Relaxed structures from a DFT study of an O vacancy in a stack of amorphous Al2O3 between TiN(001) electrodes

They can include metastable forms and reference structures, such as a clean host or a free molecule. Learned potentials proposed many of the starting structures, and made any amorphous part.

A periodic cell (Al68N65O102Ti65), relaxed in r2SCAN:
300
Lattice="10.79 0 0 0 10.79 0 0.0712 -0.8978 25.9764" pbc="T T T"
N 8.305 2.704 0.038
Ti 10.294 3.096 0.019
Ti 1.21 5.684 0.019
N 0.843 7.691 0.029
N 6.686 0.21 0.056
Ti 8.709 0.613 0.066
Ti 2.078 1.418 0.082
Ti 5.515 6.491 0.06
N 7.489 6.9 0.089
Ti 9.514 7.304 0.055
Ti 2.915 8.144 0.091
Ti 7.124 8.973 0.141
N 9.129 9.339 0.054
Ti 0.36 9.689 0.123
Ti 4.643 10.611 0.092
N 3.752 3.978 2.047
Ti 3.339 6.045 2.021
Ti 0.013 1.082 2.121
N 2.089 1.489 2.105
Ti 4.163 1.911 2.068
N 6.242 2.319 2.087
Ti 8.319 2.733 2.144
N 10.389 3.147 2.095
Ti 1.673 3.564 2.05
Ti 5.829 4.391 2.107
N 7.899 4.802 2.117
Ti 9.97 5.208 2.096
N 1.263 5.631 2.075
N 5.417 6.466 2.114
Ti 0.86 7.693 2.132
N 2.922 8.123 2.124
Ti 4.997 8.544 2.104
N 7.074 8.959 2.142
Ti 2.503 10.196 2.09
N 4.584 10.623 2.114
Ti 6.667 0.258 2.157
N 8.739 0.655 2.157
Ti 7.485 6.87 2.163
N 9.563 7.289 2.153
Ti 9.157 9.36 2.184
N 0.436 9.779 2.161
Ti 4.574 -0.146 4.211
N 0.018 1.094 4.237
Ti 2.093 1.506 4.2
N 4.173 1.927 4.207
Ti 6.25 2.34 4.24
N 8.324 2.751 4.239
Ti 10.398 3.174 4.223
N 1.681 3.584 4.208
Ti 3.752 3.998 4.205
N 5.829 4.41 4.213
N 9.982 5.238 4.224
Ti 1.272 5.659 4.224
N 3.337 6.068 4.208
Ti 5.401 6.48 4.216
Ti 2.923 8.142 4.218
N 5.002 8.56 4.205
N 2.508 10.222 4.209
N 6.666 0.264 4.258
Ti 8.747 0.682 4.274
Ti 7.905 4.824 4.25
N 7.493 6.901 4.261
Ti 9.57 7.306 4.28
N 0.844 7.726 4.267
Ti 7.08 8.977 4.272
N 9.148 9.393 4.296
Ti 0.438 9.801 4.252
N 4.58 -0.133 6.307
N 2.096 1.531 6.302
Ti 4.169 1.953 6.335
N 6.252 2.352 6.318
N 3.758 4.013 6.314
Ti 5.81 4.421 6.319
N 7.912 4.85 6.341
N 1.271 5.678 6.348
N 5.412 6.503 6.322
N 2.922 8.164 6.314
Ti 5.003 8.579 6.312
Ti 2.502 10.243 6.332
Ti 6.668 0.265 6.36
N 8.742 0.701 6.395
Ti 0.022 1.119 6.36
Ti 8.331 2.768 6.353
N 10.405 3.199 6.366
Ti 1.698 3.628 6.359
Ti 10.012 5.278 6.351
Ti 3.336 6.07 6.385
Ti 7.49 6.943 6.375
N 9.563 7.339 6.395
Ti 0.839 7.732 6.396
N 7.074 8.996 6.356
Ti 9.147 9.416 6.405
N 0.431 9.822 6.372
Ti 4.516 -0.174 8.338
Ti 2.046 1.443 8.33
Ti 6.323 2.402 8.343
Ti 5.432 6.517 8.348
Ti 2.957 8.282 8.336
Ti 8.823 0.775 8.441
Ti 10.332 3.249 8.429
Ti 3.87 4.018 8.367
Ti 7.905 4.834 8.366
Ti 1.226 5.739 8.405
Ti 9.561 7.314 8.425
N 4.988 8.597 8.418
Ti 6.983 9.025 8.381
Ti 0.462 9.864 8.403
N 0.027 1.139 8.534
N 4.18 1.931 8.492
N 8.339 2.8 8.533
N 1.7 3.639 8.528
N 5.858 4.435 8.466
N 9.975 5.307 8.466
N 2.493 10.258 8.475
N 6.671 0.283 8.586
N 3.378 6.124 8.599
N 7.469 6.971 8.627
N 0.826 7.797 8.744
N 9.146 9.436 8.679
O 2.212 1.628 10.443
Al 1.732 3.439 10.4
O 3.75 3.765 10.443
Al 3.497 6.422 10.45
O 4.619 0.005 10.485
Al 6.622 0.285 10.532
Al 4.186 1.871 10.48
O 6.138 2.179 10.459
Al 7.297 7.014 10.549
O 10.727 3.728 10.633
O 7.81 5.107 10.572
O 5.368 6.647 10.639
O 2.919 8.235 10.629
O 7.113 9.083 10.628
O 1.58 6.044 10.664
Al 1.062 7.916 10.745
Al 9.063 9.42 10.699
O 8.586 0.448 10.791
O 0.31 9.684 10.801
O 9.226 7.535 10.902
Al 6.858 3.651 11.137
Al 1.211 0.41 11.319
Al 9.33 4.479 11.333
Al 3.774 9.566 11.481
O 8.384 3.021 11.85
O 2.074 3.724 12.123
Al 9.118 1.426 12.223
O 0.148 1.489 12.225
O 3.56 5.855 12.232
O 6.422 0.119 12.326
O 4.376 2.107 12.297
Al 3.908 3.883 12.311
O 2.525 -0.219 12.369
O 5.824 4.486 12.366
Al 1.714 5.74 12.444
Al 5.275 6.684 12.505
O 7.081 7.214 12.457
O 4.905 8.666 12.53
O 1.059 7.509 12.645
Al 6.767 9.174 12.637
O 8.69 9.224 12.681
O 9.405 5.571 12.783
Al 8.905 7.341 12.829
Al 0.866 2.885 13.241
Al 5.505 1.193 13.35
O 0.963 4.831 13.736
O 8.955 0.692 13.87
Al 5.971 3.782 14.016
O 6.671 2.257 14.054
O 9.968 3.072 14.113
Al 2.727 0.285 14.171
O 2.074 2.107 14.245
O 4.198 3.948 14.198
Al 10.127 4.821 14.253
O 4.922 6.886 14.276
Al 1.294 8.286 14.274
O 2.881 9.054 14.376
Al 9.161 9.723 14.432
Al 4.652 8.666 14.526
O 6.421 9.317 14.476
O 4.427 0.545 14.587
O 9.207 7.84 14.595
O 0.255 9.775 14.756
Al 9.085 1.886 15.168
O 6.402 4.837 15.313
Al 2.685 3.548 15.363
Al 4.701 5.6 15.446
O 0.837 7.042 15.443
O 9.291 5.42 15.629
O 3.001 5.328 15.725
O 2.408 0.344 15.987
O 8.409 -0.505 16.075
O 1.025 3.914 16.104
Al 9.946 7.041 16.106
Al 0.726 -0.04 16.179
Al 6.491 9.889 16.212
O 10.442 1.399 16.329
Al 7.87 4.694 16.338
O 8.083 2.865 16.353
O 4.816 8.952 16.353
Al 4.09 0.985 16.511
O 5.934 0.808 16.667
O 3.584 2.758 16.753
Al 1.702 5.832 16.792
O 4.939 6.233 17.099
Al 0.359 2.803 17.237
O 9.86 8.385 17.302
Al 6.803 2.12 17.44
O 2.388 7.553 17.536
Al 4.119 7.769 17.492
O 7.618 5.687 17.695
O 0.174 6.317 17.695
O 7.043 9.233 17.839
Al 8.761 9.665 17.761
O 0.974 10.018 17.791
O 5.974 3.53 18.11
Al 0.766 8.169 18.072
O 3.846 0.515 18.248
Al 6.019 5.339 18.178
O 1.538 2.039 18.313
O 1.99 4.77 18.313
O 10.078 3.657 18.385
Al 2.105 0.377 18.543
Al 2.906 3.264 18.478
O 7.922 1.359 18.697
Al 0.252 5.135 19.081
O 4.765 7.867 19.138
Al 8.92 2.715 19.337
Al 6.268 8.732 19.334
O 9.261 9.83 19.508
O 5.397 5.35 19.823
O 0.489 8.175 19.842
O 5.76 1.771 20.043
O 3.741 3.102 20.049
O 9.652 6.064 20.011
O 5.721 -0.617 20.131
Al 6.989 0.61 20.149
Al 4.304 0.662 20.111
Al 5.734 3.543 20.135
O 7.756 3.751 20.135
O 2.472 0.183 20.2
O 7.532 7.888 20.181
Al 9.432 7.902 20.213
O 10.015 1.852 20.428
Al 4.487 6.702 20.522
O 0.911 4.398 20.627
O 2.76 6.639 20.715
Al 9.663 0.14 20.902
Al 8.644 5.017 21.015
Al 1.707 7.973 21.131
Al 0.193 2.981 21.476
O 7.982 0.25 21.552
Al 2.044 0.325 21.92
O 3.976 1.019 21.948
Al 1.678 5.377 21.905
O 5.35 7.475 21.861
O 0.18 -0.028 22.011
O 1.732 2.264 22.044
Al 3.761 3.001 21.985
O 5.566 3.595 21.967
O 7.485 5.819 22.042
Al 7.281 7.606 21.959
O 9.171 8.119 21.983
O 9.664 4.023 22.075
O 2.385 9.263 22.073
O 0.836 6.893 22.248
O 3.24 4.756 22.435
Al 6.598 4.589 23.044
Al 10.354 7.624 23.215
Al 7.418 -0.258 23.258
O 6.832 8.767 23.314
O 0.97 4.384 23.605
Al 5.06 8.131 23.553
Al 4.434 0.839 23.75
O 1.986 0.299 23.846
O 6.223 0.918 23.821
O 3.575 2.582 23.83
Al 9.803 4.464 23.837
Al 10.743 0.093 23.864
O 10.695 1.979 23.938
Al 1.636 2.621 23.905
Al 3.734 5.578 23.906
O 5.489 5.63 23.942
O 3.328 7.356 23.858
Al 2.455 9.174 23.886
O 4.298 9.743 23.897
O 8.975 -0.254 24.02
O 7.976 4.012 23.998
O 9.655 6.262 24.022
O 0.508 8.941 24.006
N 3.39 5.146 25.716
N 4.247 0.955 25.84
N 10.026 4.28 25.843
N 5.144 7.686 25.829
N 0.08 0.128 25.944
N 1.743 2.635 25.866
N 5.896 3.474 25.941
N 2.551 9.255 25.897
Ti 6.383 1.389 25.953
Ti 3.908 3.035 25.952
Ti 7.903 3.863 25.965

A periodic cell (Al68N65O101Ti65), relaxed in HSE06:
299
Lattice="10.79 0 0 0 10.79 0 0.0712 -0.8978 25.9764" pbc="T T T"
N 10.787 1.051 0.012
Ti 6.309 2.297 0.026
Ti 3.848 3.968 0.024
N 5.815 4.391 0.005
Ti 7.813 4.761 0.036
N 0.837 7.705 0.033
N 5.064 8.578 0.011
N 6.676 0.201 0.08
Ti 8.675 0.634 0.106
Ti 2.078 1.428 0.129
N 8.302 2.715 0.065
Ti 10.265 3.126 0.053
Ti 1.212 5.737 0.08
Ti 5.497 6.531 0.112
N 7.478 6.926 0.144
Ti 9.534 7.318 0.093
Ti 2.907 8.161 0.145
N 9.111 9.353 0.094
Ti 4.67 10.605 0.137
Ti 7.131 8.975 0.209
Ti 0.342 9.676 0.168
Ti 3.359 6.04 2.043
N 2.088 1.494 2.141
Ti 4.143 1.921 2.08
N 6.245 2.323 2.118
N 10.386 3.153 2.108
Ti 1.67 3.542 2.077
N 3.757 3.976 2.078
Ti 5.842 4.41 2.138
N 7.899 4.806 2.143
Ti 9.961 5.219 2.142
N 1.267 5.639 2.097
Ti 0.861 7.72 2.14
Ti 2.508 10.236 2.108
N 4.581 10.632 2.145
Ti 6.658 0.25 2.198
N 8.742 0.657 2.176
Ti 0.032 1.084 2.153
Ti 8.331 2.738 2.169
N 5.419 6.464 2.161
Ti 7.473 6.876 2.201
N 9.569 7.297 2.178
N 2.923 8.137 2.156
Ti 5.007 8.543 2.158
N 7.075 8.963 2.188
Ti 9.157 9.359 2.211
N 0.442 9.789 2.191
Ti 4.586 -0.139 4.235
N 0.026 1.092 4.244
Ti 2.099 1.474 4.202
N 4.179 1.919 4.225
N 8.34 2.743 4.25
Ti 10.384 3.193 4.233
N 1.688 3.579 4.221
Ti 3.789 3.97 4.214
N 5.831 4.407 4.227
N 9.991 5.233 4.236
Ti 1.305 5.691 4.217
N 3.351 6.059 4.224
Ti 2.909 8.158 4.239
Ti 0.459 9.759 4.248
N 2.523 10.219 4.219
N 6.68 0.252 4.28
Ti 8.758 0.693 4.293
Ti 6.272 2.354 4.26
Ti 7.883 4.794 4.256
Ti 5.393 6.456 4.261
N 7.509 6.894 4.278
Ti 9.61 7.285 4.291
N 0.855 7.713 4.278
N 5.021 8.551 4.253
Ti 7.103 8.964 4.319
N 9.159 9.384 4.309
N 4.602 -0.157 6.299
Ti 6.697 0.206 6.349
Ti 0.054 1.128 6.338
N 2.117 1.511 6.309
N 6.265 2.325 6.325
N 3.774 3.994 6.312
Ti 5.81 4.418 6.33
N 7.928 4.832 6.349
Ti 10.053 5.239 6.32
N 1.283 5.655 6.315
N 5.427 6.487 6.327
N 2.947 8.138 6.318
Ti 2.527 10.217 6.339
N 8.771 0.686 6.381
Ti 4.171 1.927 6.359
Ti 8.353 2.723 6.358
N 10.421 3.178 6.365
Ti 1.711 3.622 6.354
Ti 3.329 6.039 6.37
Ti 7.516 6.961 6.384
N 9.588 7.318 6.393
Ti 0.858 7.681 6.439
Ti 5.054 8.566 6.353
N 7.1 8.976 6.351
Ti 9.137 9.414 6.407
N 0.449 9.802 6.373
Ti 4.504 -0.149 8.301
Ti 2.042 1.368 8.336
Ti 6.365 2.421 8.337
Ti 5.463 6.411 8.318
Ti 2.922 8.258 8.336
Ti 8.88 0.74 8.412
Ti 10.314 3.256 8.426
Ti 3.896 3.942 8.351
Ti 7.917 4.796 8.358
N 10.002 5.285 8.42
Ti 1.266 5.739 8.373
Ti 9.613 7.272 8.419
Ti 7.08 8.986 8.356
Ti 0.53 9.825 8.39
N 6.726 0.254 8.526
N 0.05 1.113 8.486
N 4.196 1.907 8.537
N 8.374 2.769 8.53
N 1.713 3.593 8.503
N 5.876 4.407 8.489
N 3.401 6.068 8.506
N 5.01 8.583 8.534
N 2.528 10.228 8.472
N 7.492 6.925 8.608
N 0.874 7.761 8.719
N 9.179 9.398 8.683
O 4.759 -0.142 10.406
O 6.173 2.136 10.428
Al 1.687 3.383 10.372
O 3.688 4.112 10.409
Al 3.492 6.075 10.405
Al 6.708 0.273 10.46
O 2.276 1.549 10.458
Al 4.187 1.614 10.472
O 10.686 3.694 10.547
Al 7.412 6.939 10.55
O 3.111 8.056 10.498
O 7.872 5.049 10.599
O 5.374 6.732 10.622
Al 4.851 8.759 10.558
O 6.854 8.983 10.576
O 8.659 0.366 10.717
O 1.59 6.006 10.656
Al 9.318 9.389 10.706
O 9.208 7.507 10.809
Al 1.288 7.919 10.754
O 0.447 9.637 10.812
Al 6.888 3.597 11.15
Al 9.38 4.425 11.452
Al 1.39 0.334 11.633
O 8.388 2.966 11.898
O 2.046 3.631 12.069
O 6.598 0.12 12.237
Al 9.126 1.359 12.189
O 0.129 1.504 12.166
O 4.353 2.09 12.199
Al 3.873 3.885 12.272
O 5.815 4.42 12.338
O 3.572 5.851 12.264
O 7.18 7.121 12.437
O 5.084 8.598 12.446
Al 1.725 5.772 12.451
Al 5.303 6.705 12.536
O 1.035 7.498 12.605
Al 6.883 9.157 12.606
O 8.79 9.178 12.562
O 9.645 5.545 12.837
Al 8.995 7.271 12.836
Al 5.478 1.059 13.181
Al 0.9 2.798 13.229
O 1.227 4.803 13.808
O 8.951 0.706 13.853
Al 2.678 0.146 13.997
Al 5.882 3.719 14.002
O 4.467 -0.032 14.088
O 6.437 2.15 14.091
O 10.073 3.08 14.148
O 4.136 4.009 14.161
O 2.096 2.197 14.336
O 4.917 6.991 14.27
Al 1.13 8.294 14.252
Al 4.503 8.835 14.321
O 2.725 8.983 14.261
O 6.911 9.426 14.449
Al 8.911 9.736 14.458
Al 10.468 4.774 14.559
O 9.199 7.872 14.584
O 0.179 9.771 14.842
Al 9.176 1.846 15.185
Al 2.599 3.691 15.28
O 6.357 4.818 15.256
Al 4.687 5.666 15.392
O 0.754 6.988 15.413
O 9.278 5.465 15.62
O 3 5.39 15.785
O 2.547 0.322 15.887
Al 0.816 0.011 16.135
O 0.851 4.103 16.085
Al 9.881 7.098 16.115
Al 6.476 9.973 16.145
O 8.426 -0.253 16.166
Al 7.852 4.701 16.244
O 4.867 8.993 16.173
O 10.554 1.47 16.338
O 8.082 2.863 16.282
O 5.774 0.88 16.591
Al 3.96 1.125 16.682
O 3.45 2.862 16.778
Al 1.687 5.939 16.813
O 4.966 6.29 17.044
Al 0.351 2.906 17.26
O 9.821 8.458 17.316
Al 6.781 2.143 17.352
Al 4.146 7.839 17.363
O 2.39 7.637 17.473
O 7.599 5.64 17.639
O 0.174 6.423 17.743
O 7.021 9.332 17.798
Al 8.75 9.779 17.771
O 1.011 10.094 17.78
O 5.935 3.516 18.084
Al 5.996 5.328 18.11
Al 0.755 8.245 18.073
O 1.916 4.804 18.308
O 3.763 0.629 18.354
O 1.495 2.115 18.36
O 10.044 3.715 18.413
Al 2.865 3.337 18.523
Al 2.018 0.457 18.658
O 7.852 1.423 18.688
O 4.759 7.94 19.037
Al 0.219 5.203 19.103
Al 8.866 2.772 19.334
Al 6.252 8.805 19.29
O 9.249 9.914 19.524
O 5.359 5.387 19.754
O 0.481 8.254 19.855
O 9.629 6.123 20.03
O 5.689 -0.556 20.11
O 5.728 1.833 20.136
O 3.708 3.157 20.089
O 7.719 3.814 20.148
O 7.526 7.968 20.148
Al 4.265 0.745 20.186
Al 6.954 0.67 20.157
Al 5.712 3.602 20.151
Al 9.426 7.968 20.21
O 2.426 0.238 20.287
O 9.964 1.908 20.439
Al 4.457 6.765 20.411
O 0.881 4.452 20.656
O 2.754 6.714 20.689
Al 9.627 0.203 20.936
Al 8.622 5.069 21.027
Al 1.695 8.011 21.152
Al 0.157 3.029 21.485
O 7.945 0.31 21.567
O 5.327 7.529 21.756
Al 7.266 7.664 21.915
Al 1.996 0.373 21.994
O 3.947 1.081 22.006
Al 3.756 3.07 22.035
O 5.542 3.688 21.988
Al 1.609 5.378 21.998
O 9.152 8.152 21.987
O 0.132 0.031 22.062
O 1.677 2.306 22.096
O 9.629 4.068 22.098
O 7.465 5.88 22.051
O 2.353 9.299 22.125
O 0.826 6.935 22.274
O 3.204 4.815 22.486
Al 6.597 4.652 23.073
Al 10.33 7.661 23.235
O 6.761 8.845 23.23
Al 7.393 -0.201 23.273
Al 4.989 8.267 23.361
O 0.928 4.417 23.616
Al 4.415 0.899 23.808
Al 10.711 0.123 23.923
O 1.95 0.335 23.896
O 6.207 0.962 23.872
O 3.556 2.632 23.875
Al 9.773 4.5 23.868
Al 3.757 5.64 23.935
O 3.378 7.419 23.873
Al 2.423 9.22 23.939
O 4.272 9.805 23.92
O 10.665 2.011 24.014
Al 1.606 2.656 23.953
O 7.959 4.059 24.042
O 5.501 5.669 23.993
O 0.481 8.97 24.048
O 8.94 -0.235 24.061
O 9.644 6.301 24.061
N 3.39 5.178 25.745
N 4.235 0.974 25.874
N 1.737 2.659 25.908
N 10.026 4.296 25.882
N 2.552 9.273 25.929

A periodic cell (Al68N65O101Ti65), relaxed in HSE06:
299
Lattice="10.79 0 0 0 10.79 0 0.0712 -0.8978 25.9764" pbc="T T T"
N 10.783 1.049 -0.002
Ti 6.312 2.328 0.026
Ti 3.849 3.941 0.016
Ti 7.799 4.772 0.023
N 0.833 7.705 0.032
N 6.678 0.209 0.077
Ti 8.679 0.607 0.1
Ti 2.062 1.417 0.126
N 8.294 2.716 0.057
Ti 10.26 3.113 0.064
Ti 1.219 5.722 0.069
Ti 5.48 6.481 0.108
N 7.471 6.918 0.134
Ti 9.538 7.337 0.086
Ti 2.867 8.176 0.129
N 9.105 9.353 0.066
Ti 4.658 10.637 0.134
Ti 7.134 8.969 0.184
Ti 0.334 9.686 0.155
Ti 3.335 6.045 2.014
Ti 0.026 1.108 2.147
N 2.075 1.487 2.133
Ti 4.119 1.909 2.081
N 6.227 2.318 2.108
N 10.373 3.151 2.106
Ti 1.631 3.561 2.071
N 3.739 3.979 2.069
Ti 5.828 4.407 2.13
N 7.885 4.799 2.134
Ti 9.951 5.192 2.123
N 1.247 5.635 2.096
N 5.407 6.463 2.144
Ti 0.848 7.686 2.143
N 2.909 8.123 2.145
Ti 2.515 10.201 2.08
N 4.564 10.626 2.14
Ti 6.626 0.241 2.179
N 8.728 0.657 2.166
Ti 8.338 2.728 2.152
Ti 7.464 6.885 2.18
N 9.55 7.285 2.163
Ti 5.001 8.542 2.151
N 7.059 8.959 2.166
Ti 9.127 9.355 2.204
N 0.428 9.778 2.173
Ti 4.548 -0.14 4.207
N 10.787 1.077 4.234
Ti 2.067 1.456 4.193
N 4.154 1.907 4.22
Ti 6.259 2.346 4.244
N 8.31 2.729 4.235
Ti 10.346 3.166 4.195
N 1.663 3.565 4.211
Ti 3.771 3.96 4.215
N 5.806 4.394 4.221
N 9.965 5.221 4.217
Ti 1.288 5.673 4.221
N 3.323 6.05 4.215
Ti 5.362 6.438 4.218
Ti 2.889 8.157 4.226
N 4.988 8.546 4.216
Ti 0.441 9.759 4.239
N 2.497 10.212 4.215
N 6.649 0.242 4.266
Ti 8.733 0.668 4.28
Ti 7.849 4.786 4.261
N 7.475 6.886 4.259
Ti 9.567 7.286 4.281
N 0.826 7.704 4.261
Ti 7.062 8.957 4.287
N 9.127 9.374 4.299
N 4.563 -0.164 6.311
Ti 10.795 1.097 6.321
N 2.077 1.498 6.294
Ti 4.135 1.948 6.339
N 6.224 2.319 6.305
Ti 1.682 3.597 6.335
N 3.734 3.977 6.295
Ti 5.761 4.401 6.306
N 7.887 4.817 6.334
Ti 10.025 5.235 6.314
N 1.248 5.642 6.307
N 5.383 6.467 6.313
N 2.901 8.119 6.316
Ti 4.996 8.536 6.295
N 7.057 8.952 6.346
N 0.411 9.788 6.347
Ti 6.65 0.191 6.353
N 8.726 0.667 6.367
Ti 8.302 2.719 6.353
N 10.384 3.16 6.35
Ti 3.289 5.998 6.386
Ti 7.485 6.935 6.38
N 9.559 7.296 6.358
Ti 0.819 7.683 6.383
Ti 9.116 9.382 6.372
Ti 2.488 10.213 6.369
Ti 4.455 -0.221 8.335
Ti 2.003 1.362 8.318
Ti 6.32 2.399 8.314
Ti 3.833 3.956 8.334
Ti 7.889 4.754 8.336
Ti 1.216 5.691 8.349
Ti 5.405 6.438 8.319
Ti 2.933 8.26 8.34
Ti 8.822 0.739 8.389
Ti 10.271 3.226 8.415
N 5.823 4.393 8.45
N 9.957 5.254 8.415
Ti 9.536 7.237 8.359
N 4.978 8.547 8.409
Ti 6.951 8.961 8.356
Ti 0.485 9.786 8.376
N 6.648 0.235 8.54
N 10.793 1.085 8.459
N 4.154 1.895 8.481
N 8.326 2.738 8.524
N 1.664 3.59 8.491
N 2.47 10.211 8.523
N 3.354 6.062 8.573
N 7.453 6.888 8.607
N 0.806 7.714 8.634
N 9.131 9.369 8.589
Al 6.604 0.362 10.435
O 2.182 1.574 10.427
Al 4.11 1.838 10.442
O 6.125 2.197 10.444
Al 1.647 3.382 10.382
Al 3.427 6.328 10.436
O 4.637 -0.021 10.459
O 10.633 3.578 10.515
O 3.595 3.753 10.453
Al 7.2 6.868 10.504
O 7.21 8.844 10.526
O 8.549 0.375 10.65
O 7.862 5.026 10.63
O 5.355 6.524 10.62
O 2.87 8.091 10.569
Al 9.118 9.347 10.589
O 0.284 9.616 10.634
O 1.495 5.949 10.671
Al 0.832 7.782 10.697
O 9.638 7.512 10.874
Al 6.866 3.608 11.23
Al 1.357 0.158 11.27
Al 9.388 4.371 11.438
Al 3.677 9.496 11.405
O 8.382 2.924 11.932
O 0.093 1.201 12.058
Al 9.08 1.263 12.126
O 6.53 0.06 12.195
O 4.301 2.084 12.237
O 1.845 3.615 12.172
O 3.511 5.791 12.211
Al 3.741 3.834 12.306
O 5.781 4.456 12.414
O 7.222 7.093 12.373
O 5.003 8.6 12.397
Al 6.828 9.056 12.371
Al 1.647 5.766 12.471
Al 5.306 6.575 12.479
O 8.708 9.175 12.551
O 0.954 7.494 12.66
O 9.804 5.484 12.802
Al 9.164 7.294 12.755
Al 0.888 2.385 13.111
Al 5.427 1.046 13.161
O 8.918 0.665 13.841
Al 5.772 3.694 14.05
O 1.465 5.02 14.029
O 4.468 -0.067 14.085
O 2.035 1.6 14.076
O 6.392 2.142 14.066
O 10.223 2.98 14.056
O 4.012 3.929 14.166
O 5.054 6.958 14.23
O 2.939 8.85 14.232
Al 2.68 -0.061 14.274
Al 1.29 8.28 14.257
Al 4.743 8.825 14.341
O 6.75 9.355 14.428
Al 8.602 9.695 14.364
Al 10.618 4.674 14.514
O 9.308 7.961 14.563
O 0.759 9.941 14.733
Al 9.243 1.821 15.141
Al 2.606 3.982 15.322
O 6.346 4.782 15.295
O 9.407 5.459 15.531
Al 4.843 5.822 15.522
O 0.883 7.143 15.544
O 3.149 5.564 15.939
O 0.908 3.953 16.032
O 8.353 -0.328 16.112
O 2.708 0.342 16.106
Al 9.968 7.13 16.096
Al 0.942 0.08 16.193
O 8.16 2.877 16.208
Al 7.944 4.719 16.17
O 4.911 9.012 16.234
Al 6.461 10.009 16.215
O 10.556 1.435 16.361
O 5.831 0.948 16.612
Al 4.052 1.285 16.766
O 3.473 2.987 16.774
Al 1.809 6.153 16.933
O 5.149 6.434 17.14
Al 6.866 2.206 17.343
Al 0.373 2.878 17.283
O 9.877 8.528 17.273
Al 4.219 7.925 17.477
O 7.737 5.672 17.564
O 2.461 7.746 17.616
O 0.209 6.487 17.771
Al 8.759 9.784 17.764
O 1.047 10.155 17.836
O 7.029 9.373 17.858
O 6.028 3.582 18.065
Al 0.761 8.336 18.117
Al 6.162 5.384 18.157
O 1.926 4.866 18.294
O 3.863 0.786 18.431
O 1.546 2.15 18.375
O 10.074 3.738 18.396
Al 2.888 3.409 18.543
Al 2.118 0.502 18.667
O 7.903 1.471 18.679
Al 0.232 5.233 19.108
O 4.789 8.018 19.147
Al 8.906 2.815 19.353
Al 6.294 8.858 19.374
O 9.259 9.932 19.515
O 5.455 5.454 19.776
O 0.485 8.284 19.887
O 9.645 6.141 20.042
O 3.755 3.259 20.094
O 7.755 3.864 20.147
O 5.74 -0.493 20.162
Al 7 0.735 20.176
Al 4.329 0.777 20.234
O 5.776 1.896 20.154
Al 5.726 3.659 20.181
O 7.547 7.978 20.197
O 2.491 0.237 20.293
Al 9.443 7.981 20.253
O 9.991 1.929 20.441
Al 4.511 6.801 20.49
O 0.894 4.457 20.649
O 2.794 6.729 20.695
Al 9.652 0.217 20.932
Al 8.653 5.094 21.063
Al 1.724 8.014 21.163
Al 0.179 3.034 21.512
O 7.979 0.33 21.577
O 5.358 7.538 21.858
O 0.157 0.043 22.05
Al 2.015 0.375 21.989
O 3.985 1.116 22.016
O 5.558 3.725 22.008
Al 1.614 5.375 22.009
Al 7.28 7.678 21.976
O 9.173 8.168 22.016
O 1.713 2.313 22.082
Al 3.775 3.093 22.055
O 9.65 4.075 22.109
O 7.493 5.897 22.08
O 2.361 9.313 22.124
O 0.838 6.934 22.267
O 3.213 4.826 22.487
Al 6.605 4.683 23.094
Al 10.354 7.662 23.249
Al 7.405 -0.201 23.293
O 6.817 8.83 23.318
O 0.945 4.412 23.61
Al 5.051 8.179 23.561
Al 4.425 0.887 23.815
Al 10.721 0.134 23.914
O 1.976 0.354 23.887
O 6.213 0.965 23.871
O 3.567 2.642 23.882
Al 9.788 4.491 23.885
Al 3.737 5.639 23.948
O 3.328 7.406 23.892
Al 2.45 9.214 23.929
O 4.291 9.785 23.93
O 10.676 2.018 23.983
Al 1.621 2.64 23.954
O 7.965 4.062 24.038
O 5.49 5.714 23.984
O 0.498 8.98 24.04
O 8.957 -0.221 24.058
O 9.661 6.294 24.053
N 3.382 5.173 25.745
N 4.233 0.97 25.87
N 1.737 2.652 25.902
N 10.028 4.293 25.876
N 5.137 7.709 25.891
N 2.54 9.282 25.918
N 5.88 3.493 25.954
